Relaxed structures from a DFT study of interstitial Ti inside the layer in free-standing monolayer 1T-HfS2

They can include metastable forms and reference structures, such as a clean host or a free molecule. Learned potentials proposed many of the starting structures, and made any amorphous part.

A slab (Hf36S72Ti, charge +2, net moment 2 μB), relaxed in HSE06:
109
Lattice="21.8967 0 0 -10.9484 18.9631 0 0 0 19" pbc="T T F"
Ti 9.126 17.909 7.411
S 5.462 1.058 8.636
S 9.125 1.064 8.627
S 12.788 1.058 8.635
S -0.006 4.186 8.631
S 3.648 4.201 8.636
S 7.297 4.213 8.642
S 10.952 4.213 8.642
S 14.602 4.201 8.635
S 18.257 4.186 8.63
S -1.823 7.362 8.569
S 1.844 7.364 8.586
S 5.484 7.371 8.628
S 9.125 7.379 8.643
S 12.766 7.371 8.627
S 16.406 7.364 8.585
S -3.658 10.53 8.554
S 0.012 10.53 8.554
S 3.67 10.526 8.587
S 7.311 10.545 8.637
S 10.94 10.545 8.637
S 14.58 10.527 8.587
S -5.485 13.703 8.571
S -1.823 13.708 8.554
S 1.838 13.703 8.571
S 5.497 13.717 8.633
S 12.754 13.717 8.634
S -7.326 16.864 8.633
S -3.65 16.878 8.586
S 0.003 16.877 8.586
S 3.68 16.863 8.632
S 1.781 1.027 8.696
S 16.47 1.027 8.694
S 20.074 1.016 8.675
S 9.125 13.749 8.697
S 7.334 16.874 8.675
S 10.917 16.875 8.676
Hf -3.668 6.357 10.003
Hf 0.021 6.357 10.004
Hf -5.47 9.484 10.007
Hf -1.823 9.491 9.977
Hf 1.823 9.484 10.008
Hf -7.277 12.608 10.007
Hf -3.64 12.638 9.978
Hf -0.006 12.638 9.978
Hf 3.63 12.608 10.006
Hf -5.433 15.803 10.006
Hf -1.823 15.8 10.008
Hf 1.786 15.803 10.005
Hf 3.687 0.01 10.08
Hf 7.312 0.007 10.059
Hf 10.939 0.007 10.058
Hf 14.564 0.01 10.079
Hf 1.853 3.187 10.079
Hf 5.489 3.168 10.083
Hf 9.125 3.166 10.075
Hf 12.762 3.168 10.082
Hf 16.398 3.187 10.077
Hf -1.823 3.275 10.109
Hf 3.663 6.328 10.059
Hf 7.305 6.319 10.076
Hf 10.946 6.319 10.076
Hf 14.588 6.328 10.058
Hf 5.476 9.469 10.06
Hf 9.125 9.467 10.084
Hf 12.775 9.469 10.06
Hf 7.291 12.606 10.081
Hf 10.959 12.606 10.081
Hf -9.024 15.746 10.113
Hf 5.377 15.746 10.112
Hf 0.061 0.035 10.26
Hf 18.19 0.035 10.259
Hf 9.125 15.734 10.262
S -3.639 8.44 11.434
S -0.008 8.44 11.434
S -5.458 11.591 11.435
S -1.823 11.589 11.414
S 1.811 11.591 11.435
S -3.642 14.736 11.435
S -0.004 14.736 11.435
S -0.02 2.149 11.542
S 3.647 2.106 11.512
S 7.301 2.098 11.503
S 10.95 2.098 11.502
S 14.604 2.106 11.51
S 18.271 2.149 11.541
S -1.823 5.315 11.478
S 1.811 5.288 11.48
S 5.467 5.273 11.503
S 9.125 5.268 11.508
S 12.783 5.273 11.502
S 16.44 5.288 11.479
S 3.632 8.439 11.471
S 7.292 8.433 11.504
S 10.958 8.433 11.504
S 14.618 8.439 11.47
S 5.45 11.592 11.482
S 9.125 11.593 11.513
S 12.8 11.592 11.482
S -7.257 14.726 11.481
S 3.61 14.726 11.48
S 7.254 14.748 11.544
S 10.996 14.749 11.544
S -9.098 17.871 11.544
S -5.463 17.887 11.481
S -1.823 17.889 11.47
S 1.816 17.887 11.48
S 5.452 17.871 11.542
S 9.125 17.911 11.589

A slab (Hf36S72Ti, charge +2), relaxed in HSE06:
109
Lattice="21.8967 0 0 -10.9484 18.9631 0 0 0 19" pbc="T T F"
Ti 9.243 17.978 7.592
S 20.007 1.141 8.442
S 1.832 7.366 8.433
S 0.001 10.525 8.419
S 3.672 10.52 8.426
S -1.833 13.702 8.419
S 1.836 13.702 8.414
S 10.992 16.755 8.442
S -3.653 16.867 8.433
S -0.002 16.883 8.426
S 1.78 1.027 8.46
S 5.459 1.047 8.454
S 9.131 1.066 8.465
S 12.792 1.07 8.489
S -0.026 4.2 8.473
S 3.636 4.204 8.454
S 7.307 4.218 8.468
S 10.963 4.221 8.503
S 14.602 4.219 8.514
S 18.253 4.22 8.528
S -1.833 7.366 8.46
S 5.488 7.374 8.465
S 9.137 7.383 8.503
S 12.778 7.377 8.519
S 16.41 7.374 8.498
S -3.664 10.527 8.452
S 7.322 10.543 8.489
S 10.955 10.536 8.514
S 14.591 10.524 8.498
S -5.486 13.692 8.46
S 5.506 13.736 8.487
S 12.781 13.698 8.528
S -7.324 16.841 8.473
S 3.7 16.863 8.487
S 7.414 16.923 8.461
S 16.477 1.038 8.561
S 9.138 13.75 8.56
Hf -0.011 12.636 9.829
Hf 3.624 12.585 9.833
Hf 1.763 15.809 9.833
Hf 3.64 0.003 9.904
Hf 7.29 0.014 9.888
Hf 10.925 0.016 9.908
Hf 14.549 0.027 9.928
Hf 1.823 3.15 9.904
Hf 5.472 3.159 9.879
Hf 9.116 3.166 9.914
Hf 16.402 3.213 9.939
Hf 3.657 6.306 9.888
Hf 7.3 6.312 9.914
Hf 10.944 6.319 9.946
Hf -3.658 6.353 9.912
Hf 0.025 6.353 9.875
Hf -5.464 9.487 9.925
Hf -1.824 9.49 9.867
Hf 1.822 9.473 9.859
Hf 5.476 9.453 9.908
Hf -7.276 12.618 9.912
Hf -3.642 12.638 9.867
Hf 7.298 12.586 9.928
Hf 10.984 12.598 9.939
Hf -5.434 15.808 9.874
Hf -1.833 15.804 9.859
Hf 10.901 18.936 9.904
Hf 12.76 3.177 9.954
Hf -1.78 3.267 10.001
Hf 14.593 6.337 9.957
Hf 9.131 9.462 9.955
Hf 12.785 9.469 9.957
Hf 5.323 15.715 9.993
Hf -9.009 15.788 10.001
Hf 18.17 0.065 10.14
Hf 9.141 15.703 10.14
S 0.009 2.099 11.345
S 3.642 2.103 11.321
S 7.285 2.103 11.326
S 1.823 5.271 11.313
S 5.463 5.257 11.326
S -3.625 8.446 11.342
S 0.011 8.442 11.305
S 3.637 8.431 11.31
S -5.446 11.6 11.342
S -1.806 11.599 11.292
S 1.823 11.595 11.28
S 5.449 11.595 11.321
S 0.005 14.744 11.28
S 3.593 14.716 11.339
S -3.632 14.751 11.305
S -9.126 17.922 11.345
S -5.472 17.906 11.313
S -1.829 17.897 11.31
S 1.818 17.885 11.321
S 10.939 2.097 11.354
S 14.604 2.102 11.373
S 18.28 2.15 11.408
S -1.797 5.314 11.371
S 9.113 5.261 11.358
S 12.775 5.268 11.383
S 16.438 5.28 11.381
S 7.286 8.425 11.354
S 10.95 8.429 11.383
S 14.615 8.438 11.382
S 9.122 11.596 11.372
S 12.792 11.595 11.381
S -7.245 14.749 11.371
S 7.256 14.766 11.383
S 11.002 14.756 11.408
S 5.468 17.864 11.383
S 9.143 17.921 11.404

A slab (Hf36S72Ti, charge +1, net moment 3 μB), relaxed in HSE06:
109
Lattice="21.8967 0 0 -10.9484 18.9631 0 0 0 19" pbc="T T F"
S 2.133 1.356 7.676
S 10.84 16.446 7.683
S -7.361 16.892 7.931
S 5.568 1.134 7.985
S 1.822 7.38 8.036
S -0.017 10.534 8.015
S 3.662 10.528 8.019
S 12.749 13.579 7.99
S -5.513 13.672 7.996
S -1.847 13.708 7.996
S 1.817 13.711 8.015
S 5.468 13.694 8.037
S -3.647 16.902 7.995
S -0.001 16.896 8.049
S 9.151 1.09 8.102
S 7.345 4.227 8.113
S 3.675 4.262 8.097
S -1.846 7.358 8.091
S 5.523 7.375 8.075
S 9.168 7.35 8.141
S -3.684 10.516 8.05
S 7.323 10.494 8.076
S 10.961 10.491 8.115
S 14.58 10.496 8.104
S 9.095 13.652 8.1
S 3.652 16.883 8.09
S 12.794 1.083 8.165
S -0.049 4.188 8.156
S 11 4.207 8.19
S 12.806 7.335 8.191
S 16.408 7.343 8.166
S 7.297 16.911 8.157
S 16.484 1.039 8.284
S 14.672 4.172 8.262
S 18.292 4.167 8.286
Hf -10.536 18.731 8.262
S 20.185 0.987 8.492
Hf 3.76 0.09 9.291
Hf 12.748 15.667 9.297
Hf -5.484 15.809 9.347
Hf 1.832 9.505 9.449
Hf -0.012 12.649 9.424
Hf 3.632 12.624 9.449
Hf -3.658 12.651 9.433
Hf -1.837 15.806 9.432
Hf 7.338 0.02 9.49
Hf 10.959 0.002 9.546
Hf 1.812 3.199 9.549
Hf 5.502 3.223 9.511
Hf 3.666 6.347 9.485
Hf 0.029 6.396 9.511
Hf -5.47 9.472 9.547
Hf -1.833 9.505 9.472
Hf 5.475 9.481 9.493
Hf 7.283 12.614 9.487
Hf 10.909 12.589 9.514
Hf 14.6 12.601 9.492
Hf 5.422 15.741 9.51
Hf 1.8 15.798 9.471
Hf 9.145 3.169 9.588
Hf -3.641 6.337 9.59
Hf 7.317 6.337 9.552
Hf 10.967 6.311 9.622
Hf 9.12 9.459 9.553
Hf 12.777 9.46 9.589
Hf 9.081 15.794 9.553
Hf 3.638 18.948 9.589
Hf 16.466 3.135 9.734
Hf 12.796 3.153 9.657
Hf 14.617 6.305 9.658
Hf -1.738 3.297 9.795
Hf 7.22 18.819 9.795
S -9.457 18.108 10.391
Ti 21.206 0.395 10.713
S -7.348 14.818 10.805
S -3.708 14.784 10.835
S -5.556 17.92 10.803
S 3.647 2.033 10.865
S 1.869 5.343 10.923
S 0.011 8.482 10.916
S 3.636 8.464 10.91
S -5.468 11.632 10.924
S -1.839 11.625 10.878
S 1.798 11.604 10.878
S 5.436 11.582 10.911
S -0.038 14.744 10.878
S 3.607 14.713 10.916
S 7.253 14.674 10.925
S 11.01 14.791 10.87
S -1.859 17.883 10.923
S 7.278 2.092 10.958
S 10.937 2.075 11.028
S 5.47 5.278 10.963
S 9.114 5.266 11.02
S 7.282 8.438 10.974
S 10.945 8.439 11.021
S -3.625 8.484 10.972
S 14.62 8.454 11.029
S 9.112 11.588 10.964
S 12.776 11.616 10.96
S 1.788 17.861 10.971
S 18.382 2.029 11.143
S 14.605 2.059 11.093
S 12.782 5.263 11.079
S 16.468 5.285 11.093
S -1.782 5.431 11.071
S 5.352 17.79 11.071
S 0.141 2.56 11.321
S 8.795 17.561 11.324

A slab (Hf36S72Ti, net moment 2 μB), relaxed in HSE06:
109
Lattice="21.8967 0 0 -10.9484 18.9631 0 0 0 19" pbc="T T F"
S 2.155 1.363 7.659
S 10.846 16.418 7.66
S -7.31 16.863 7.871
S 5.595 1.144 7.969
S 12.755 13.548 7.968
S -5.485 13.651 7.983
S -1.82 13.694 8.03
S -3.615 16.889 7.983
S 9.164 1.09 8.098
S 7.33 4.24 8.132
S 3.658 4.269 8.123
S -1.84 7.348 8.14
S 1.814 7.373 8.112
S 5.5 7.381 8.133
S -3.664 10.503 8.079
S -0.003 10.525 8.075
S 3.658 10.531 8.102
S 7.307 10.51 8.133
S 10.942 10.496 8.132
S 14.587 10.483 8.097
S 1.833 13.704 8.075
S 5.47 13.706 8.113
S 9.08 13.66 8.123
S 0.022 16.885 8.08
S 3.666 16.884 8.14
S 12.8 1.079 8.177
S -0.092 4.171 8.222
S 10.981 4.217 8.185
S 12.787 7.346 8.185
S 16.414 7.34 8.177
S 9.145 7.363 8.168
S 7.29 16.958 8.223
Hf -10.514 18.715 8.23
S 16.486 1.049 8.306
S 14.639 4.191 8.253
S 18.283 4.162 8.305
S 20.237 0.959 8.635
Hf 3.77 0.064 9.231
Hf 12.778 15.668 9.231
Hf -5.465 15.798 9.335
Hf 7.337 0.008 9.479
Hf 1.815 3.166 9.546
Hf 5.498 3.206 9.526
Hf -1.825 9.498 9.526
Hf 1.829 9.498 9.531
Hf -3.647 12.644 9.452
Hf -0.005 12.645 9.488
Hf 3.638 12.631 9.532
Hf 10.922 12.599 9.526
Hf 14.61 12.606 9.478
Hf -1.825 15.8 9.452
Hf 1.811 15.795 9.526
Hf 9.113 15.806 9.545
Hf 10.951 0 9.558
Hf 9.135 3.167 9.59
Hf 3.656 6.335 9.556
Hf 7.307 6.335 9.59
Hf 10.953 6.319 9.629
Hf -3.658 6.351 9.624
Hf 0.022 6.367 9.573
Hf -5.472 9.48 9.557
Hf 5.472 9.482 9.564
Hf 9.116 9.468 9.59
Hf 12.774 9.469 9.59
Hf 7.29 12.629 9.557
Hf 5.445 15.761 9.573
Hf 3.62 18.956 9.625
Hf 12.776 3.163 9.655
Hf 16.423 3.161 9.742
Hf 14.598 6.318 9.655
Hf -1.814 3.281 9.854
Hf 7.202 18.894 9.855
S -9.36 18.047 10.357
Ti 21.436 0.27 10.716
S -7.337 14.815 10.783
S -3.7 14.778 10.845
S -5.549 17.91 10.783
S 3.646 1.995 10.851
S -5.467 11.628 10.931
S -1.843 11.62 10.93
S -0.036 14.75 10.931
S 11.043 14.808 10.851
S -1.855 17.885 10.931
S 7.277 2.078 10.966
S 10.929 2.08 11.032
S 1.859 5.288 10.977
S 5.474 5.252 11
S 9.115 5.259 11.041
S 3.638 8.449 10.989
S 7.292 8.432 11.022
S 10.953 8.44 11.041
S -3.639 8.477 11.012
S 0.005 8.462 10.981
S 14.612 8.459 11.032
S 1.802 11.602 10.952
S 5.45 11.588 10.989
S 9.138 11.597 11
S 12.788 11.623 10.965
S 3.623 14.729 10.981
S 7.299 14.709 10.978
S 1.788 17.877 11.013
S 14.572 2.078 11.112
S 12.771 5.269 11.08
S 16.435 5.305 11.111
S -1.803 5.404 11.125
S 5.369 17.823 11.126
S 18.258 2.102 11.203
S 0.103 2.463 11.341
S 8.872 17.645 11.337

A slab (Hf36S72Ti), relaxed in HSE06:
109
Lattice="21.8967 0 0 -10.9484 18.9631 0 0 0 19" pbc="T T F"
S 2.181 1.341 7.609
S 10.87 16.43 7.627
S -7.263 16.837 7.814
S 5.613 1.138 7.93
S 12.766 13.54 7.929
S -5.462 13.632 7.966
S -1.797 13.681 8.034
S -3.586 16.88 7.968
S 9.176 1.088 8.09
S 3.617 4.237 8.132
S 7.323 4.239 8.114
S 1.797 7.359 8.143
S 5.475 7.378 8.147
S -3.649 10.49 8.082
S 0.008 10.514 8.107
S 3.653 10.533 8.131
S 7.296 10.532 8.148
S 10.937 10.504 8.113
S 14.592 10.476 8.086
S 1.848 13.701 8.109
S 5.474 13.727 8.145
S 9.085 13.711 8.132
S 0.042 16.879 8.086
S 12.804 1.078 8.186
S -0.128 4.155 8.237
S 10.974 4.22 8.181
S -1.837 7.336 8.173
S 16.415 7.338 8.181
S 9.133 7.369 8.156
S 12.78 7.35 8.18
S 3.678 16.887 8.177
S 7.286 16.997 8.243
Hf -10.56 18.761 8.207
S 16.471 1.063 8.336
S 14.627 4.197 8.258
S 18.261 4.17 8.332
S 20.17 0.999 8.634
Hf 3.756 0.048 9.178
Hf 12.786 15.693 9.176
Hf -5.458 15.794 9.298
Hf -3.639 12.638 9.447
Hf -1.815 15.797 9.449
Hf 7.331 0.009 9.455
Hf 1.73 3.014 9.539
Hf 5.463 3.188 9.484
Hf -1.819 9.479 9.543
Hf 0.009 12.636 9.509
Hf 10.921 12.637 9.485
Hf 14.607 12.613 9.45
Hf 1.828 15.799 9.548
Hf 9.193 15.941 9.54
Hf 10.952 0.002 9.557
Hf 14.576 -0.001 9.649
Hf 9.12 3.168 9.575
Hf -3.658 6.342 9.642
Hf 0.023 6.323 9.622
Hf 3.625 6.281 9.568
Hf 7.286 6.331 9.571
Hf 10.939 6.327 9.614
Hf -5.474 9.479 9.553
Hf 1.837 9.476 9.567
Hf 5.471 9.48 9.578
Hf 9.108 9.486 9.572
Hf 12.765 9.481 9.572
Hf 3.659 12.633 9.568
Hf 7.318 12.677 9.57
Hf 5.481 15.782 9.623
Hf 12.767 3.168 9.655
Hf 14.589 6.324 9.652
Hf 16.414 3.167 9.763
Hf -1.827 3.26 9.884
Hf 7.215 18.92 9.891
S -9.32 18.028 10.305
Ti 21.478 0.268 10.671
S -7.324 14.815 10.735
S -5.541 17.898 10.736
S 3.647 1.95 10.83
S -3.695 14.776 10.83
S 11.082 14.831 10.828
S 7.265 2.072 10.933
S -5.473 11.634 10.917
S -1.843 11.618 10.933
S 12.787 11.637 10.931
S -0.034 14.75 10.935
S -1.86 17.886 10.92
S 10.912 2.086 11.027
S 1.842 5.223 10.974
S 5.47 5.224 10.987
S 9.104 5.26 11.02
S 3.643 8.426 10.998
S 7.297 8.428 11.016
S 10.946 8.45 11.02
S -3.651 8.486 11.018
S -0.001 8.452 11.008
S 14.598 8.472 11.024
S 1.807 11.598 10.978
S 5.472 11.593 10.999
S 9.159 11.613 10.987
S 3.629 14.737 11.011
S 7.346 14.753 10.977
S 1.777 17.883 11.023
S 14.546 2.092 11.123
S 12.752 5.281 11.075
S 16.411 5.323 11.121
S 18.212 2.13 11.243
S -1.826 5.407 11.156
S 5.359 17.841 11.161
S 0.051 2.452 11.391
S 8.879 17.701 11.372

A slab (Hf36S72Ti, net moment 4 μB), relaxed in HSE06:
109
Lattice="21.8967 0 0 -10.9484 18.9631 0 0 0 19" pbc="T T F"
S 2.124 1.354 7.677
S 10.838 16.447 7.67
S -7.357 16.892 7.914
S 5.563 1.134 7.961
S 1.819 7.38 8.03
S -3.675 10.514 8.035
S -0.016 10.533 8.008
S 3.661 10.529 8.013
S 12.751 13.578 7.957
S -5.506 13.672 7.973
S -1.843 13.706 7.968
S 1.819 13.711 8.006
S 5.468 13.698 8.027
S -3.645 16.899 7.971
S 0.005 16.891 8.031
S 9.153 1.088 8.073
S 12.799 1.08 8.134
S 7.342 4.229 8.09
S 3.665 4.264 8.092
S 16.416 7.341 8.135
S -1.841 7.357 8.091
S 5.517 7.377 8.065
S 9.166 7.352 8.105
S 7.319 10.499 8.063
S 10.958 10.491 8.09
S 14.585 10.493 8.072
S 9.089 13.659 8.09
S 3.656 16.88 8.085
S -0.049 4.19 8.164
S 10.999 4.206 8.158
S 14.675 4.17 8.239
S 12.809 7.337 8.16
S 7.296 16.913 8.16
S 16.489 1.036 8.277
S 18.298 4.167 8.279
Hf -10.533 18.722 8.277
S 20.187 0.989 8.499
Hf 3.766 0.093 9.285
Hf 12.754 15.655 9.278
Hf -5.485 15.808 9.326
Hf 1.829 9.508 9.447
Hf 3.627 12.623 9.443
Hf -3.659 12.651 9.417
Hf -0.016 12.65 9.415
Hf -1.838 15.803 9.413
Hf 7.343 0.017 9.464
Hf 10.958 0.001 9.521
Hf 5.508 3.225 9.493
Hf 7.322 6.338 9.535
Hf 0.025 6.399 9.519
Hf 3.668 6.352 9.481
Hf -5.469 9.471 9.526
Hf -1.835 9.507 9.465
Hf 5.476 9.483 9.484
Hf 9.123 9.454 9.533
Hf 7.283 12.612 9.482
Hf 10.91 12.583 9.49
Hf 14.607 12.594 9.463
Hf 5.418 15.738 9.513
Hf 1.796 15.798 9.459
Hf 9.083 15.795 9.548
Hf 1.814 3.205 9.555
Hf 9.149 3.17 9.561
Hf 12.797 3.157 9.63
Hf -3.646 6.341 9.585
Hf 10.97 6.311 9.591
Hf 14.615 6.306 9.629
Hf 12.78 9.46 9.561
Hf 3.632 18.952 9.579
Hf 16.466 3.138 9.72
Hf -1.74 3.302 9.804
Hf 7.213 18.819 9.799
S -9.448 18.094 10.395
Ti 21.213 0.392 10.711
S -7.345 14.812 10.787
S -3.708 14.784 10.816
S -5.55 17.917 10.788
S 3.653 2.034 10.859
S 7.283 2.092 10.933
S 1.873 5.342 10.926
S 0.009 8.487 10.917
S 3.638 8.464 10.906
S -5.471 11.632 10.915
S -1.843 11.626 10.869
S 1.795 11.607 10.883
S 5.436 11.581 10.904
S 12.777 11.612 10.932
S -0.041 14.747 10.867
S 3.602 14.712 10.913
S 7.258 14.673 10.922
S 11.014 14.783 10.854
S -1.86 17.884 10.91
S 10.934 2.078 11.001
S 5.476 5.275 10.957
S 9.117 5.263 10.994
S 7.284 8.436 10.958
S 10.949 8.435 10.997
S -3.633 8.487 10.965
S 14.614 8.453 11.004
S 9.118 11.585 10.956
S 1.781 17.864 10.958
S 18.363 2.038 11.145
S 14.598 2.064 11.076
S 12.779 5.264 11.063
S 16.459 5.286 11.078
S -1.787 5.435 11.082
S 5.345 17.793 11.076
S 0.138 2.557 11.33
S 8.798 17.565 11.326

A slab (Hf36S72Ti, charge -1, net moment 1 μB), relaxed in r2SCAN+rVV10:
109
Lattice="21.7999 0 0 -10.8999 18.8793 0 0 0 19" pbc="T T F"
S 2.416 1.396 7.312
S 5.689 1.137 7.796
S 3.83 4.36 7.796
S -0.069 4.175 7.896
S 1.834 7.368 7.943
S -7.322 16.734 7.898
S -3.603 16.784 7.943
S 9.183 1.083 7.995
S 7.419 4.283 7.959
S -1.86 7.313 7.983
S 5.529 7.412 7.996
S -3.666 10.47 8.025
S -0.018 10.482 8.006
S -5.498 13.613 7.982
S -1.832 13.623 8.006
S 12.755 1.05 8.143
S 18.154 4.094 8.101
S 10.99 4.228 8.091
S 16.349 7.313 8.084
S 9.156 7.405 8.092
S 12.754 7.364 8.114
S 3.644 10.505 8.069
S 7.287 10.521 8.145
S 14.507 10.502 8.085
S 1.809 13.631 8.088
S 12.621 13.675 8.104
S 0.019 16.783 8.068
S 14.583 4.162 8.168
S 10.895 10.549 8.169
S 5.425 13.644 8.217
S 3.629 16.756 8.216
S 16.375 0.95 8.302
S 9.01 13.706 8.306
Hf 0.561 0.32 8.36
S 7.194 16.739 8.431
S 19.927 0.741 8.465
S 10.604 16.883 8.465
Hf 3.839 0.111 9.103
Hf 2.013 3.267 9.099
Hf 5.572 3.219 9.296
Hf 0.03 6.275 9.339
Hf -5.452 15.768 9.338
Hf 7.337 0.028 9.378
Hf 3.689 6.338 9.379
Hf -1.824 9.419 9.438
Hf 1.802 9.425 9.438
Hf -3.655 12.591 9.438
Hf -1.837 15.727 9.437
Hf 10.896 0.002 9.521
Hf -1.806 3.131 9.493
Hf 9.141 3.177 9.47
Hf -3.621 6.272 9.496
Hf 7.321 6.329 9.469
Hf 10.933 6.312 9.549
Hf -5.449 9.441 9.498
Hf 5.449 9.433 9.522
Hf -7.279 12.608 9.497
Hf -0.037 12.565 9.473
Hf -9.093 15.748 9.497
Hf 12.735 3.155 9.587
Hf 14.555 6.29 9.567
Hf 9.099 9.451 9.588
Hf 12.725 9.46 9.567
Hf 3.579 12.546 9.569
Hf 1.754 15.706 9.568
Hf 16.354 3.112 9.656
Hf 7.212 12.534 9.658
Hf 10.872 12.605 9.658
Hf 5.324 15.661 9.741
Hf 3.563 18.859 9.656
Hf 8.881 15.625 9.954
Hf 7.074 18.759 9.952
S 0.282 1.924 10.44
S -9.094 18.159 10.444
S 3.717 2.146 10.608
Ti 10.282 18.524 10.618
S 1.874 5.177 10.732
S -5.479 17.914 10.732
S 7.273 2.123 10.822
S 5.475 5.237 10.823
S -0.002 8.326 10.84
S -3.69 14.716 10.839
S -1.719 5.198 10.886
S -3.608 8.374 10.915
S 3.608 8.358 10.892
S -1.859 11.513 10.895
S 1.739 11.475 10.938
S -5.452 11.568 10.915
S -0.093 14.649 10.937
S -7.257 14.792 10.887
S -1.858 17.825 10.891
S 10.887 2.1 10.966
S 9.097 5.252 10.95
S 12.74 5.261 11.009
S 16.403 5.267 11.014
S 7.262 8.378 10.967
S 10.926 8.402 11.01
S 14.569 8.411 10.978
S 5.372 11.468 11.04
S 12.763 11.571 11.015
S 1.719 17.798 11.039
S 14.512 2.106 11.079
S 18.236 2.153 11.094
S 9.079 11.514 11.08
S 3.484 14.598 11.079
S 10.983 14.715 11.097
S 7.074 14.522 11.242
S 5.213 17.745 11.239
S 8.517 17.505 11.688

A slab (Hf36S72Ti, charge -1, net moment 3 μB), relaxed in r2SCAN+rVV10:
109
Lattice="21.7999 0 0 -10.8999 18.8793 0 0 0 19" pbc="T T F"
S 2.422 1.396 7.321
S 5.696 1.134 7.803
S 3.832 4.361 7.803
S -0.061 4.174 7.902
S 1.835 7.365 7.946
S -7.315 16.735 7.903
S -3.602 16.782 7.947
S 9.187 1.082 8.006
S 7.423 4.283 7.963
S -1.853 7.314 7.995
S 5.532 7.411 8.006
S -3.659 10.471 8.028
S -0.018 10.481 8.003
S -5.491 13.614 7.995
S -1.83 13.62 8.003
S 12.757 1.049 8.139
S 18.157 4.095 8.099
S 10.993 4.227 8.087
S 16.354 7.314 8.075
S 9.16 7.403 8.087
S 12.759 7.364 8.118
S 3.647 10.505 8.07
S 7.289 10.52 8.139
S 14.513 10.502 8.076
S 1.812 13.63 8.095
S 12.627 13.673 8.1
S 0.023 16.781 8.07
S 14.586 4.161 8.166
S 10.899 10.547 8.166
S 5.427 13.643 8.213
S 3.631 16.754 8.213
S 16.377 0.949 8.308
S 9.013 13.705 8.308
Hf 0.559 0.32 8.357
S 7.198 16.739 8.428
S 19.927 0.743 8.461
S 10.61 16.882 8.461
Hf 3.843 0.109 9.108
Hf 2.018 3.27 9.109
Hf 5.582 3.22 9.3
Hf 0.027 6.28 9.346
Hf -5.446 15.759 9.347
Hf 7.345 0.023 9.385
Hf 3.695 6.346 9.385
Hf -1.826 9.419 9.444
Hf 1.799 9.429 9.44
Hf -3.653 12.584 9.444
Hf -1.833 15.719 9.44
Hf 10.899 0 9.523
Hf -1.811 3.137 9.497
Hf 9.15 3.177 9.475
Hf -3.626 6.279 9.498
Hf 7.329 6.332 9.475
Hf -5.447 9.439 9.501
Hf 5.452 9.435 9.523
Hf -7.273 12.595 9.499
Hf -0.038 12.561 9.474
Hf -9.088 15.737 9.499
Hf 12.735 3.159 9.588
Hf 10.94 6.314 9.551
Hf 14.557 6.292 9.565
Hf 9.106 9.446 9.588
Hf 12.73 9.457 9.566
Hf 3.576 12.541 9.566
Hf 1.752 15.701 9.566
Hf 16.351 3.115 9.651
Hf 7.213 12.528 9.654
Hf 10.876 12.598 9.652
Hf 5.32 15.655 9.74
Hf 3.558 18.858 9.654
Hf 8.882 15.622 9.946
Hf 7.073 18.756 9.946
S 0.278 1.92 10.439
S -9.095 18.155 10.44
S 3.714 2.141 10.61
Ti 10.284 18.52 10.61
S 1.875 5.177 10.73
S -5.477 17.911 10.73
S 7.275 2.121 10.828
S 5.477 5.236 10.828
S -0.001 8.324 10.846
S -3.69 14.712 10.846
S -1.722 5.197 10.893
S 9.098 5.25 10.946
S -3.61 8.37 10.927
S 3.609 8.358 10.899
S -1.86 11.51 10.895
S 1.74 11.473 10.945
S -5.454 11.563 10.928
S -0.092 14.645 10.945
S -7.258 14.786 10.894
S -1.855 17.822 10.899
S 10.887 2.098 10.968
S 12.741 5.261 11.016
S 16.399 5.263 11.006
S 7.263 8.375 10.969
S 10.929 8.399 11.016
S 14.565 8.406 10.979
S 5.373 11.466 11.034
S 12.759 11.566 11.007
S 1.719 17.796 11.033
S 14.515 2.103 11.079
S 18.231 2.15 11.093
S 9.081 11.514 11.079
S 3.484 14.595 11.079
S 10.979 14.708 11.095
S 7.076 14.518 11.239
S 5.214 17.744 11.238
S 8.519 17.502 11.679
